Relaxed crystal structures

ZnBeO2 (P-4m2), relaxed in r2SCAN:
{"group": "P-4m2", "cell": {"a": 2.89, "c": 4.35}, "sites": [["Be", "1a", 0, 0, 0], ["Zn", "1c", 0.5, 0.5, 0.5], ["O", "2g", 0, 0.5, 0.2005]]}

CuBO2 (I-4m2), relaxed in r2SCAN:
{"group": "I-4m2", "cell": {"a": 2.519, "c": 10.692}, "sites": [["B", "2a", 0, 0, 0], ["Cu", "2c", 0, 0.5, 0.25], ["O", "4f", 0, 0.5, 0.0758]]}

BePdO2 (P42/mmc), relaxed in r2SCAN:
{"group": "P4_2/mmc", "cell": {"a": 2.899, "c": 9.045}, "sites": [["Be", "2e", 0, 0, 0.25], ["Pd", "2b", 0.5, 0.5, 0], ["O", "4i", 0, 0.5, 0.1578]]}

BeNiO2 (P42/mmc), relaxed in r2SCAN:
{"group": "P4_2/mmc", "cell": {"a": 2.759, "c": 8.64}, "sites": [["Be", "2e", 0, 0, 0.25], ["Ni", "2b", 0.5, 0.5, 0], ["O", "4i", 0, 0.5, 0.1465]]}

LiBO2 (P-4m2), relaxed in r2SCAN:
{"group": "P-4m2", "cell": {"a": 2.532, "c": 4.384}, "sites": [["B", "1a", 0, 0, 0], ["Li", "1c", 0.5, 0.5, 0.5], ["O", "2g", 0, 0.5, 0.188]]}

LiAlO2 (P-4m2), relaxed in r2SCAN:
{"group": "P-4m2", "cell": {"a": 2.989, "c": 4.414}, "sites": [["Al", "1a", 0, 0, 0], ["Li", "1c", 0.5, 0.5, 0.5], ["O", "2g", 0, 0.5, 0.2184]]}
